Relaxed point defects in SrSe (Fm-3m)

Each is one defect in a periodic cell, named by the atoms that it adds and removes. Nearby atoms may have rearranged, and its site needn't be the most stable one. Unless it was free, the lattice is the bulk crystal's, which may come from another functional.

One Se vacancy (Se26Sr27, charge +2), loosely relaxed in r2SCAN+rVV10:
53
Lattice="9.3636 0 -9.3636 0 9.3636 -9.3636 9.3636 9.3636 0" pbc="T T T"
Se 9.412 9.407 -15.612
Se 15.562 15.557 -15.612
Sr 18.723 15.611 -15.612
Sr 15.615 18.719 -15.612
Sr 6.25 6.247 -12.484
Se 9.369 6.235 -12.496
Sr 12.486 6.246 -12.485
Se 6.239 9.366 -12.495
Sr 9.359 9.355 -12.484
Se 12.486 9.407 -12.536
Sr 6.249 12.483 -12.487
Se 9.409 12.482 -12.537
Se 15.561 12.482 -12.537
Sr 18.722 12.483 -12.484
Se 12.486 15.557 -12.536
Sr 12.486 18.717 -12.484
Sr 12.486 12.482 -12.285
Se 6.239 6.235 -9.365
Sr 9.358 6.247 -9.377
Sr 6.25 9.355 -9.375
Se 9.37 9.366 -9.365
Sr 12.486 9.355 -9.377
Se 15.602 9.366 -9.365
Sr 9.36 12.483 -9.377
Sr 15.614 12.482 -9.377
Se 9.369 15.599 -9.364
Sr 12.485 15.609 -9.376
Se 9.41 3.118 -9.325
Se 12.486 6.194 -9.324
Se 3.122 9.407 -9.324
Se 6.2 12.482 -9.327
Se 12.487 12.482 -9.331
Se 6.203 3.119 -6.25
Sr 9.156 3.118 -6.25
Se 3.122 6.199 -6.248
Sr 6.249 6.246 -6.248
Se 9.41 6.193 -6.249
Sr 12.486 6.446 -6.248
Sr 3.122 9.151 -6.248
Se 6.197 9.406 -6.248
Sr 9.357 9.354 -6.248
Se 12.486 9.401 -6.248
Sr 6.451 12.482 -6.249
Se 9.405 12.482 -6.248
Sr 12.487 12.483 -6.249
Se 3.122 3.118 -3.168
Se 6.239 6.234 -3.132
Sr 9.359 6.245 -3.12
Sr 6.25 9.353 -3.121
Se 9.37 9.366 -3.132
Sr 3.122 3.119 -0.213
Sr 6.25 6.246 -0.013
Sr 9.357 9.354 -0.013

One Sr vacancy (Se27Sr26, charge -1, atomic moments summing to 0.6 μB), relaxed in r2SCAN+rVV10:
53
Lattice="9.3636 0 -9.3636 0 9.3636 -9.3636 9.3636 9.3636 0" pbc="T T T"
Se 12.49 12.487 -15.604
Se 15.601 15.602 -15.603
Se 9.361 9.363 -15.533
Sr 6.247 6.243 -12.484
Se 9.365 6.241 -12.5
Sr 12.483 6.243 -12.485
Se 6.239 9.363 -12.491
Sr 9.369 9.363 -12.492
Se 12.491 9.363 -12.492
Sr 6.247 12.483 -12.484
Se 9.365 12.484 -12.499
Sr 12.483 12.482 -12.485
Se 15.603 12.486 -12.491
Se 12.491 15.602 -12.492
Sr 9.366 3.086 -12.436
Sr 9.365 15.639 -12.437
Sr 6.296 3.086 -9.365
Sr 12.435 3.087 -9.367
Se 9.366 3.211 -9.365
Se 6.23 6.242 -9.365
Sr 9.364 6.234 -9.366
Se 12.498 6.242 -9.366
Se 3.198 9.363 -9.37
Sr 6.24 9.363 -9.362
Se 9.364 9.363 -9.366
Sr 12.489 9.363 -9.37
Se 15.531 9.363 -9.363
Se 6.231 12.483 -9.365
Sr 9.365 12.492 -9.366
Se 12.499 12.483 -9.366
Se 9.363 15.515 -9.368
Sr 6.295 15.638 -9.365
Sr 12.433 15.639 -9.367
Sr 6.284 -0.001 -6.285
Sr 9.363 3.086 -6.296
Sr 3.078 9.363 -6.288
Sr 9.363 15.639 -6.297
Se 6.238 3.124 -6.239
Se 3.126 6.239 -6.241
Sr 6.245 6.243 -6.247
Se 9.364 6.242 -6.233
Sr 12.482 6.243 -6.248
Se 6.238 9.363 -6.241
Sr 9.36 9.363 -6.24
Se 12.49 9.363 -6.241
Sr 6.246 12.482 -6.246
Se 9.364 12.484 -6.232
Sr 12.482 12.483 -6.248
Se 9.369 9.362 -3.2
Se 3.128 3.124 -3.128
Se 6.239 6.239 -3.128
Sr 6.287 9.363 -3.082
Sr 12.445 9.363 -3.085

Se in place of one Sr atom (Se28Sr26, charge +2), relaxed in r2SCAN+rVV10:
54
Lattice="9.3636 0 -9.3636 0 9.3636 -9.3636 9.3636 9.3636 0" pbc="T T T"
Se 9.332 9.355 -15.955
Se 12.457 12.467 -15.625
Sr 15.581 12.487 -15.602
Sr 12.479 15.589 -15.605
Se 15.599 15.608 -15.621
Sr 18.711 15.591 -15.605
Se 9.353 6.244 -12.481
Se 6.241 9.358 -12.481
Sr 9.352 9.357 -12.482
Se 12.467 9.357 -12.483
Se 9.352 12.47 -12.479
Sr 12.482 12.486 -12.502
Se 15.606 12.466 -12.478
Se 12.464 15.606 -12.486
Sr 15.585 15.589 -12.5
Se 9.346 2.76 -9.373
Se 6.238 6.243 -9.368
Se 12.461 6.247 -9.372
Sr 9.347 6.26 -9.372
Se 2.772 9.355 -9.387
Sr 6.236 9.358 -9.367
Se 9.341 9.358 -9.376
Sr 12.427 9.356 -9.377
Se 15.973 9.359 -9.355
Se 18.698 9.353 -9.378
Se 6.241 12.471 -9.369
Sr 9.346 12.451 -9.372
Se 12.457 12.465 -9.373
Sr 15.577 12.488 -9.367
Sr 12.479 15.591 -9.373
Se 9.35 15.951 -9.369
Se 6.235 3.107 -6.257
Se 3.095 6.245 -6.26
Se 9.348 6.245 -6.258
Se 6.235 9.357 -6.252
Sr 9.342 9.356 -6.283
Se 12.455 9.356 -6.266
Se 9.348 12.466 -6.262
Sr 9.345 3.119 -6.238
Sr 6.216 6.227 -6.236
Sr 3.108 9.356 -6.249
Sr 15.577 9.358 -6.233
Sr 12.478 12.487 -6.243
Se 3.1 3.108 -3.123
Sr 6.221 3.126 -3.136
Sr 3.121 6.228 -3.139
Se 6.242 6.249 -3.114
Sr 9.353 6.227 -3.135
Sr 6.223 9.357 -3.133
Sr 12.487 9.357 -3.141
Sr 9.353 12.488 -3.142
Se 9.364 9.36 -2.759
Sr 3.119 3.118 -0.011
Sr 6.221 6.225 -0.004

Se in place of one Sr atom (Se28Sr26, charge -2), loosely relaxed in r2SCAN+rVV10:
54
Lattice="9.3636 0 -9.3636 0 9.3636 -9.3636 9.3636 9.3636 0" pbc="T T T"
Sr 9.375 12.44 -15.628
Se 12.505 12.483 -15.584
Se 15.613 15.596 -15.579
Sr 6.305 9.358 -15.499
Se 9.357 9.358 -15.498
Sr 6.259 6.215 -12.46
Se 9.364 6.207 -12.471
Sr 12.468 6.221 -12.467
Sr 9.368 9.358 -12.485
Se 12.453 9.356 -12.489
Sr 6.26 12.497 -12.462
Se 9.365 12.508 -12.471
Sr 12.469 12.493 -12.465
Se 15.577 12.488 -12.511
Se 12.504 15.596 -12.477
Sr 9.347 3.01 -12.357
Sr 3.189 9.357 -12.414
Se 6.272 9.355 -12.435
Sr 9.346 15.705 -12.357
Se 17.487 9.361 -10.503
Se 6.254 6.201 -9.358
Se 12.528 6.242 -9.358
Sr 3.102 6.272 -9.351
Se 3.221 9.357 -9.361
Sr 6.232 9.357 -9.35
Se 9.339 9.356 -9.374
Sr 12.387 9.357 -9.366
Sr 15.742 12.358 -9.382
Se 6.254 12.512 -9.358
Se 12.531 12.472 -9.357
Sr 6.376 15.715 -9.381
Se 9.434 3.285 -9.298
Sr 9.381 6.248 -9.342
Sr 3.1 12.441 -9.35
Sr 9.383 12.462 -9.342
Se 9.435 15.425 -9.297
Se 15.316 9.355 -9.085
Sr 6.258 6.218 -6.256
Sr 0.012 6.275 -6.263
Sr 3.038 9.356 -6.32
Se 6.234 9.356 -6.274
Sr 9.358 9.358 -6.311
Sr 6.259 12.494 -6.255
Se 6.251 3.118 -6.217
Se 3.141 6.231 -6.221
Se 9.367 6.241 -6.198
Sr 12.487 6.247 -6.238
Se 12.499 9.357 -6.221
Se 9.369 12.475 -6.196
Sr 12.489 12.466 -6.239
Se 9.587 9.357 -3.368
Sr 6.151 9.357 -3.223
Se 3.141 3.118 -3.113
Se 6.212 6.225 -3.15

Se in place of one Sr atom (Se28Sr26, charge -4), loosely relaxed in r2SCAN+rVV10:
54
Lattice="9.3636 0 -9.3636 0 9.3636 -9.3636 9.3636 9.3636 0" pbc="T T T"
Sr 12.433 9.366 -15.649
Se 12.494 12.501 -15.59
Se 15.605 15.612 -15.57
Se 9.369 9.377 -15.507
Se 9.373 6.244 -12.484
Sr 6.254 6.261 -12.463
Sr 12.508 6.27 -12.459
Se 6.239 9.377 -12.48
Sr 9.372 9.378 -12.528
Se 12.506 9.373 -12.5
Sr 6.261 12.511 -12.455
Se 9.366 12.512 -12.5
Sr 12.48 12.485 -12.459
Se 15.606 12.519 -12.479
Se 12.511 15.613 -12.478
Sr 12.437 3.083 -9.364
Sr 9.366 6.194 -9.353
Se 12.503 6.231 -9.356
Se 9.27 9.271 -9.449
Sr 12.314 9.351 -9.378
Sr 9.338 12.316 -9.379
Se 6.219 12.507 -9.352
Se 12.48 12.489 -9.383
Sr 6.273 3.084 -9.342
Se 9.373 3.216 -9.348
Se 6.236 6.247 -9.347
Sr 3.071 6.282 -9.342
Se 3.214 9.379 -9.35
Sr 6.192 9.377 -9.349
Se 15.097 9.574 -9.155
Se 9.569 15.096 -9.149
Sr 9.341 9.353 -6.406
Sr 6.267 0.022 -6.279
Sr 9.357 3.082 -6.284
Sr 0.013 6.28 -6.284
Sr 12.444 12.46 -6.269
Se 6.227 3.159 -6.204
Se 3.148 6.241 -6.206
Se 9.363 6.232 -6.215
Sr 6.258 6.269 -6.213
Sr 12.479 6.268 -6.242
Se 12.478 9.34 -6.242
Se 6.219 9.373 -6.216
Sr 6.261 12.486 -6.241
Se 9.333 12.49 -6.24
Se 9.566 9.579 -3.634
Se 6.195 6.198 -3.162
Sr 3.073 0.024 -3.088
Sr 0.015 3.081 -3.084
Se 3.151 3.161 -3.127
Sr 9.353 6.506 -2.856
Sr 6.502 9.355 -2.86
Se 8.51 8.517 -0.854
Sr 6.505 6.504 -0.003

Se in place of one Sr atom (Se28Sr26, charge -1, atomic moments summing to 0.6 μB), relaxed in r2SCAN+rVV10:
54
Lattice="9.3636 0 -9.3636 0 9.3636 -9.3636 9.3636 9.3636 0" pbc="T T T"
Sr 9.366 12.41 -15.617
Se 12.489 12.473 -15.595
Sr 12.484 15.594 -15.601
Se 15.605 15.591 -15.579
Sr 6.308 9.349 -15.517
Se 9.357 9.347 -15.507
Sr 6.256 6.23 -12.464
Se 9.371 6.213 -12.477
Sr 9.38 9.347 -12.487
Se 12.493 9.353 -12.481
Sr 15.566 9.386 -12.516
Sr 6.255 12.492 -12.465
Se 9.365 12.477 -12.48
Sr 12.471 12.481 -12.478
Se 15.573 12.5 -12.509
Se 12.504 15.591 -12.479
Sr 3.205 9.349 -12.411
Se 6.277 9.359 -12.443
Sr 18.704 12.446 -12.432
Sr 9.382 15.591 -12.409
Se 17.691 9.721 -10.392
Sr 9.365 6.242 -9.355
Se 12.505 6.224 -9.358
Sr 3.071 6.279 -9.351
Se 3.214 9.347 -9.362
Se 9.355 9.349 -9.365
Sr 12.41 9.351 -9.367
Sr 3.103 12.41 -9.354
Sr 15.65 12.446 -9.378
Se 6.24 12.477 -9.356
Sr 9.369 12.475 -9.35
Se 12.505 12.467 -9.36
Se 9.387 3.209 -9.333
Se 6.243 6.212 -9.349
Sr 6.233 9.347 -9.339
Se 9.37 15.487 -9.35
Sr 6.311 15.592 -9.338
Se 15.434 9.332 -9.18
Sr 0.006 6.278 -6.285
Sr 3.046 9.346 -6.309
Sr 9.354 9.352 -6.308
Se 6.24 3.111 -6.227
Se 3.133 6.22 -6.224
Sr 6.245 6.226 -6.237
Se 9.362 6.225 -6.215
Se 12.499 9.344 -6.22
Se 6.239 9.353 -6.226
Sr 6.243 12.482 -6.248
Se 9.36 12.467 -6.214
Sr 12.48 12.465 -6.241
Se 9.542 9.332 -3.283
Se 3.129 3.111 -3.117
Sr 3.119 6.226 -3.111
Se 6.253 6.264 -3.103

Se in place of one Sr atom (Se28Sr26, charge -3, atomic moments summing to 0.6 μB), relaxed in r2SCAN+rVV10:
54
Lattice="9.3636 0 -9.3636 0 9.3636 -9.3636 9.3636 9.3636 0" pbc="T T T"
Sr 12.448 12.44 -18.716
Sr 12.416 9.357 -15.664
Sr 6.268 9.369 -15.59
Sr 9.361 12.441 -15.63
Se 12.497 12.492 -15.579
Se 15.608 15.604 -15.578
Se 9.354 9.358 -15.517
Sr 6.255 6.239 -12.46
Se 9.369 6.215 -12.474
Sr 12.491 6.243 -12.454
Se 6.255 9.369 -12.468
Sr 9.372 9.37 -12.523
Se 12.493 9.366 -12.496
Sr 6.265 12.509 -12.451
Se 9.367 12.524 -12.48
Sr 12.472 12.492 -12.454
Se 15.6 12.5 -12.479
Se 12.501 15.607 -12.465
Sr 3.14 9.371 -12.445
Sr 15.698 9.37 -12.382
Se 12.518 6.228 -9.353
Se 9.29 9.318 -9.444
Sr 12.336 9.347 -9.365
Se 3.214 9.361 -9.361
Sr 9.359 12.398 -9.358
Se 12.498 12.482 -9.358
Se 9.394 3.237 -9.319
Se 6.242 6.217 -9.347
Sr 9.372 6.215 -9.346
Sr 3.09 6.271 -9.333
Sr 6.205 9.369 -9.348
Sr 15.68 12.388 -9.343
Se 6.235 12.525 -9.35
Se 9.491 15.271 -9.213
Se 15.165 9.455 -9.13
Sr 9.347 9.343 -6.408
Sr 0.011 6.265 -6.257
Se 6.234 3.135 -6.203
Se 3.14 6.226 -6.205
Sr 6.257 6.242 -6.227
Se 9.36 6.229 -6.203
Sr 12.477 6.261 -6.235
Se 12.486 9.344 -6.239
Se 6.22 9.365 -6.226
Sr 6.26 12.491 -6.243
Se 9.353 12.479 -6.22
Sr 12.465 12.45 -6.242
Se 9.611 9.471 -3.595
Se 6.201 6.212 -3.152
Se 3.149 3.138 -3.113
Sr 9.369 12.384 -3.029
Sr 9.331 6.498 -2.89
Se 8.432 8.921 -1.037
Sr 6.46 6.485 -0.024

Sr in place of one Se atom (Se26Sr28, charge +2), loosely relaxed in r2SCAN+rVV10:
54
Lattice="9.3636 0 -9.3636 0 9.3636 -9.3636 9.3636 9.3636 0" pbc="T T T"
Sr 15.643 15.64 -18.703
Sr 11.596 11.595 -16.487
Se 9.522 9.517 -15.575
Sr 15.6 12.514 -15.565
Sr 12.516 15.6 -15.568
Se 15.632 15.629 -15.582
Sr 18.711 15.594 -15.583
Sr 15.596 18.711 -15.582
Sr 12.488 6.244 -12.472
Sr 6.26 6.259 -12.459
Se 9.385 6.253 -12.464
Sr 3.139 9.347 -12.487
Se 6.257 9.38 -12.464
Se 12.512 9.359 -12.454
Sr 6.243 12.484 -12.476
Se 9.358 12.508 -12.454
Sr 12.517 12.512 -12.479
Se 15.632 12.497 -12.452
Sr 18.712 12.5 -12.49
Se 12.501 15.629 -12.453
Sr 9.387 9.385 -12.428
Sr 15.644 9.377 -12.437
Sr 9.382 15.64 -12.438
Se 12.509 6.265 -9.355
Se 6.267 12.507 -9.361
Se 12.488 12.489 -9.418
Sr 15.591 12.499 -9.374
Sr 12.5 15.592 -9.374
Se 6.255 6.251 -9.334
Sr 9.384 6.289 -9.335
Sr 6.288 9.383 -9.334
Se 9.389 9.386 -9.328
Sr 12.502 9.375 -9.349
Se 15.635 9.396 -9.321
Sr 9.378 12.5 -9.347
Se 9.397 15.633 -9.322
Se 9.525 3.142 -9.189
Se 3.144 9.516 -9.193
Sr 12.37 12.37 -6.353
Se 6.031 3.108 -6.245
Se 3.112 6.032 -6.245
Sr 6.248 6.245 -6.233
Se 9.365 6.266 -6.209
Se 12.49 9.298 -6.23
Se 6.268 9.361 -6.206
Sr 9.373 9.373 -6.219
Se 9.3 12.488 -6.233
Sr 8.856 3.319 -6.044
Sr 3.321 8.856 -6.037
Se 3.112 3.108 -3.33
Se 6.243 6.242 -3.115
Se 9.398 9.397 -3.087
Sr 3.309 3.314 -0.504
Sr 9.347 9.344 -0.012

Sr in place of one Se atom (Se26Sr28, charge +4), loosely relaxed in r2SCAN+rVV10:
54
Lattice="9.3636 0 -9.3636 0 9.3636 -9.3636 9.3636 9.3636 0" pbc="T T T"
Sr 15.641 15.639 -18.71
Sr 11.508 11.502 -16.571
Sr 9.356 6.227 -15.582
Sr 6.229 9.354 -15.582
Se 9.557 9.556 -15.585
Se 15.588 15.586 -15.583
Sr 9.354 3.136 -12.491
Se 9.393 6.25 -12.468
Sr 12.49 6.247 -12.466
Sr 6.268 6.267 -12.452
Se 6.251 9.39 -12.469
Se 12.505 9.426 -12.507
Sr 6.248 12.488 -12.471
Se 9.423 12.503 -12.508
Se 15.584 12.499 -12.501
Se 12.5 15.584 -12.499
Sr 12.501 18.717 -12.492
Sr 9.374 9.373 -12.422
Sr 15.644 9.375 -12.439
Sr 9.376 15.641 -12.44
Sr 12.512 12.514 -12.264
Sr 6.229 3.136 -9.366
Sr 3.138 6.227 -9.366
Sr 12.496 9.361 -9.354
Sr 9.363 12.495 -9.355
Se 12.487 12.484 -9.351
Se 12.505 6.209 -9.292
Se 6.253 6.252 -9.328
Sr 9.376 6.293 -9.345
Sr 6.296 9.375 -9.346
Se 9.39 9.387 -9.329
Se 15.617 9.395 -9.322
Se 6.211 12.503 -9.298
Se 9.398 15.615 -9.321
Se 9.562 3.125 -9.156
Se 3.132 9.558 -9.16
Sr 12.388 12.384 -6.332
Se 6.01 3.111 -6.245
Se 3.114 6.006 -6.242
Sr 6.253 6.247 -6.231
Se 9.429 6.21 -6.214
Sr 12.516 6.455 -6.207
Se 6.214 9.426 -6.214
Sr 9.367 9.363 -6.223
Se 12.489 9.367 -6.232
Sr 6.457 12.514 -6.21
Se 9.37 12.487 -6.231
Sr 8.786 3.305 -6.054
Sr 3.309 8.783 -6.049
Se 3.111 3.111 -3.345
Se 6.24 6.24 -3.118
Se 9.397 9.396 -3.1
Sr 3.302 3.304 -0.566
Sr 9.301 9.301 -0.054

Sr in place of one Se atom (Se26Sr28, charge -2), relaxed in r2SCAN+rVV10:
54
Lattice="9.3636 0 -9.3636 0 9.3636 -9.3636 9.3636 9.3636 0" pbc="T T T"
Sr 15.59 15.606 -18.709
Sr 9.365 6.257 -15.609
Se 9.359 9.365 -15.615
Sr 12.478 12.435 -15.641
Se 15.625 15.616 -15.599
Sr 15.609 18.715 -15.603
Se 9.365 6.234 -12.485
Sr 12.49 6.257 -12.483
Se 6.248 9.372 -12.481
Sr 9.385 9.367 -12.502
Se 12.496 9.361 -12.476
Sr 6.246 12.486 -12.481
Se 9.375 12.486 -12.495
Se 15.59 12.484 -12.505
Sr 9.385 15.607 -12.502
Se 12.495 15.62 -12.467
Sr 15.594 15.61 -12.498
Sr 12.49 18.716 -12.483
Sr 12.494 12.495 -12.243
Sr 6.246 3.122 -9.366
Se 6.245 6.235 -9.363
Sr 9.38 6.247 -9.351
Sr 3.121 6.258 -9.367
Se 12.48 6.251 -9.378
Sr 0.015 9.362 -9.352
Se 3.115 9.366 -9.37
Se 9.362 9.372 -9.367
Sr 12.485 9.351 -9.367
Se 15.609 9.375 -9.362
Sr 9.363 12.486 -9.367
Se 9.362 15.601 -9.367
Se 9.393 3.121 -9.337
Sr 6.227 9.367 -9.345
Se 6.232 12.486 -9.35
Se 12.478 12.486 -9.3
Se 9.438 12.485 -6.252
Se 6.17 3.123 -6.234
Sr 9.102 3.129 -6.243
Se 3.125 6.174 -6.242
Sr 6.246 6.257 -6.24
Se 9.352 6.251 -6.25
Sr 12.488 6.442 -6.241
Sr 3.125 9.126 -6.24
Se 6.253 9.365 -6.234
Sr 9.365 9.352 -6.244
Se 12.487 9.412 -6.243
Sr 6.503 12.494 -6.233
Sr 12.486 12.478 -6.25
Se 3.132 3.123 -3.202
Sr 0.002 3.122 -3.12
Se 6.249 6.237 -3.117
Sr 6.234 9.361 -3.131
Se 9.367 9.375 -3.121
Sr 3.121 3.131 -0.273

Sr in place of one Se atom (Se26Sr28, charge +3, atomic moments summing to 0.2 μB), loosely relaxed in r2SCAN+rVV10:
54
Lattice="9.3636 0 -9.3636 0 9.3636 -9.3636 9.3636 9.3636 0" pbc="T T T"
Sr 15.648 15.644 -18.706
Sr 11.52 11.514 -16.563
Se 9.54 9.536 -15.576
Se 15.615 15.613 -15.582
Sr 18.716 15.587 -15.579
Sr 15.588 18.714 -15.579
Sr 12.49 6.246 -12.471
Sr 6.266 6.265 -12.453
Se 9.391 6.253 -12.463
Se 6.255 9.387 -12.464
Se 12.511 9.388 -12.474
Sr 6.246 12.487 -12.474
Se 9.386 12.508 -12.475
Se 15.614 12.499 -12.47
Sr 18.714 12.502 -12.497
Se 12.501 15.613 -12.469
Sr 12.504 18.714 -12.495
Sr 9.38 9.379 -12.421
Sr 15.648 9.377 -12.435
Sr 12.516 12.514 -12.405
Sr 9.378 15.644 -12.435
Se 12.486 12.486 -9.4
Sr 15.586 12.502 -9.37
Sr 12.504 15.586 -9.369
Se 12.51 6.244 -9.329
Se 6.256 6.254 -9.328
Sr 9.38 6.298 -9.339
Sr 6.299 9.379 -9.339
Se 9.393 9.391 -9.326
Sr 12.502 9.37 -9.349
Se 15.628 9.399 -9.319
Se 6.246 12.508 -9.333
Sr 9.373 12.5 -9.348
Se 9.401 15.626 -9.318
Se 9.542 3.14 -9.178
Se 3.144 9.536 -9.181
Sr 12.375 12.373 -6.345
Se 6.026 3.11 -6.245
Se 3.114 6.023 -6.243
Sr 6.249 6.246 -6.23
Se 9.391 6.243 -6.209
Sr 12.516 6.313 -6.204
Se 12.488 9.317 -6.232
Se 6.246 9.388 -6.208
Sr 9.372 9.37 -6.218
Sr 6.315 12.514 -6.204
Se 9.319 12.486 -6.234
Sr 8.828 3.32 -6.039
Sr 3.324 8.823 -6.033
Se 3.112 3.11 -3.33
Se 6.242 6.242 -3.116
Se 9.4 9.399 -3.091
Sr 3.318 3.32 -0.528
Sr 9.316 9.315 -0.04

Sr in place of one Se atom (Se26Sr28, charge -1, atomic moments summing to 0.8 μB), loosely relaxed in r2SCAN+rVV10:
54
Lattice="9.3636 0 -9.3636 0 9.3636 -9.3636 9.3636 9.3636 0" pbc="T T T"
Sr 15.652 15.654 -18.714
Sr 11.631 11.535 -16.417
Sr 9.357 6.251 -15.577
Sr 6.26 9.364 -15.582
Se 9.495 9.47 -15.587
Sr 15.572 12.499 -15.58
Sr 12.47 15.552 -15.622
Se 15.631 15.635 -15.588
Sr 9.371 3.149 -12.469
Sr 6.265 6.268 -12.468
Se 9.389 6.267 -12.452
Sr 3.148 9.361 -12.471
Se 6.269 9.391 -12.461
Sr 9.408 9.404 -12.456
Sr 15.642 9.389 -12.454
Se 9.379 12.529 -12.471
Sr 12.533 12.475 -12.491
Se 15.644 12.511 -12.456
Se 12.51 15.628 -12.46
Se 12.521 9.33 -12.408
Sr 9.387 15.654 -12.447
Sr 6.266 3.153 -9.367
Sr 3.155 6.249 -9.367
Se 12.545 6.341 -9.398
Se 6.304 12.534 -9.391
Sr 9.394 12.513 -9.354
Se 12.504 12.505 -9.4
Se 6.278 6.269 -9.342
Sr 9.421 6.271 -9.313
Sr 6.281 9.41 -9.326
Se 9.39 9.392 -9.341
Sr 12.511 9.4 -9.34
Se 15.644 9.408 -9.33
Se 9.406 15.64 -9.329
Se 9.493 3.121 -9.241
Se 3.149 9.486 -9.223
Sr 12.406 12.392 -6.317
Se 6.081 3.121 -6.248
Se 3.121 6.046 -6.235
Sr 6.235 6.256 -6.231
Se 9.319 6.35 -6.188
Se 6.293 9.349 -6.214
Se 12.5 9.304 -6.223
Sr 9.377 9.407 -6.218
Se 9.318 12.506 -6.239
Sr 8.946 3.378 -6.104
Sr 3.324 8.897 -6.023
Se 3.131 3.117 -3.276
Sr 6.252 3.139 -3.127
Sr 3.14 6.244 -3.115
Se 6.259 6.261 -3.116
Se 9.401 9.409 -3.087
Sr 3.291 3.367 -0.4
Sr 0.002 0.005 -0.005

One Sr vacancy (Se64Sr63, charge -2), relaxed in r2SCAN+rVV10:
127
Lattice="-12.4847 0 12.4847 0 12.4847 12.4847 -12.4847 12.4847 0" pbc="T T T"
Sr -3.054 3.054 0.001
Sr -6.243 6.242 0
Sr -9.431 9.431 -0.001
Sr -3.055 0 3.055
Se -3.131 3.13 3.131
Sr -0.001 3.054 3.054
Se -6.243 6.242 3.125
Sr -12.486 9.431 3.054
Se -9.355 9.354 3.13
Sr -9.432 12.485 3.053
Se -12.486 12.485 3.235
Sr -6.243 0 6.242
Se -6.243 3.125 6.242
Sr -12.485 6.242 6.242
Se -9.36 6.243 6.242
Sr -6.243 6.243 6.242
Se -3.125 6.243 6.243
Sr 0 6.242 6.242
Sr -15.599 9.371 6.237
Se -12.485 9.353 6.244
Sr -9.372 9.372 6.237
Se -6.243 9.36 6.242
Se -15.617 12.485 6.244
Sr -12.485 12.485 6.247
Se -9.353 12.485 6.244
Sr -6.243 12.485 6.242
Sr -15.599 15.599 6.237
Se -12.485 15.617 6.244
Sr -9.372 15.598 6.237
Sr -9.43 0 9.43
Sr -12.484 3.054 9.431
Se -9.354 3.131 9.354
Sr -15.598 6.237 9.372
Se -12.485 6.244 9.352
Sr -9.371 6.237 9.371
Se -6.242 6.243 9.36
Sr -18.732 9.371 9.371
Se -15.605 9.365 9.365
Sr -12.485 9.357 9.357
Se -9.365 9.365 9.364
Sr -6.237 9.372 9.371
Se -3.13 9.354 9.355
Sr 0 9.431 9.431
Se -18.726 12.485 9.352
Sr -15.612 12.485 9.358
Se -12.485 12.485 9.378
Sr -9.357 12.485 9.357
Se -6.244 12.485 9.352
Sr -3.053 12.485 9.432
Sr -18.732 15.599 9.371
Se -15.605 15.605 9.365
Sr -12.485 15.613 9.357
Se -9.365 15.605 9.364
Sr -6.237 15.598 9.371
Sr -15.598 18.733 9.372
Se -12.485 18.726 9.352
Sr -9.371 18.733 9.371
Sr -9.431 3.054 12.484
Se -12.485 3.236 12.485
Se -15.617 6.244 12.485
Sr -12.485 6.248 12.485
Se -9.353 6.244 12.484
Sr -6.242 6.242 12.485
Se -18.726 9.352 12.485
Sr -15.613 9.357 12.485
Se -12.485 9.379 12.485
Sr -9.357 9.357 12.484
Se -6.244 9.352 12.485
Sr -3.054 9.431 12.485
Se -21.734 12.485 12.484
Sr -18.722 12.485 12.484
Se -15.591 12.485 12.485
Sr -12.485 12.485 12.485
Se -9.379 12.485 12.484
Sr -6.248 12.485 12.485
Se -3.235 12.485 12.485
Se -18.726 15.617 12.485
Sr -15.613 15.612 12.485
Se -12.485 15.591 12.485
Sr -9.357 15.612 12.484
Se -6.244 15.617 12.485
Se -15.617 18.725 12.485
Sr -12.485 18.722 12.485
Se -9.353 18.726 12.484
Se -12.485 21.734 12.485
Sr -15.599 6.237 15.599
Se -12.485 6.244 15.617
Sr -9.372 6.237 15.598
Sr -18.733 9.371 15.598
Se -15.605 9.365 15.605
Sr -12.485 9.357 15.612
Se -9.365 9.365 15.604
Sr -6.238 9.371 15.598
Se -18.726 12.485 15.617
Sr -15.613 12.485 15.612
Se -12.485 12.485 15.591
Sr -9.358 12.485 15.612
Se -6.244 12.485 15.617
Se -21.84 15.615 15.615
Sr -18.733 15.598 15.598
Se -15.605 15.605 15.605
Sr -12.485 15.612 15.612
Se -9.365 15.605 15.604
Sr -6.238 15.598 15.598
Se -18.728 18.727 15.61
Sr -15.599 18.732 15.599
Se -12.485 18.726 15.617
Sr -9.372 18.733 15.598
Se -15.616 21.839 15.616
Sr -15.599 9.372 18.733
Se -12.485 9.353 18.725
Sr -9.372 9.371 18.732
Se -15.617 12.485 18.725
Sr -12.485 12.485 18.722
Se -9.353 12.485 18.725
Se -18.728 15.61 18.727
Sr -15.599 15.598 18.733
Se -12.485 15.617 18.725
Sr -9.372 15.599 18.732
Se -21.845 18.727 18.727
Sr -18.727 18.727 18.727
Se -15.61 18.727 18.728
Se -18.727 21.844 18.727
Se -12.485 12.485 21.734
Se -15.615 15.615 21.839
Se -18.727 18.727 21.844
Se -21.839 21.839 21.839
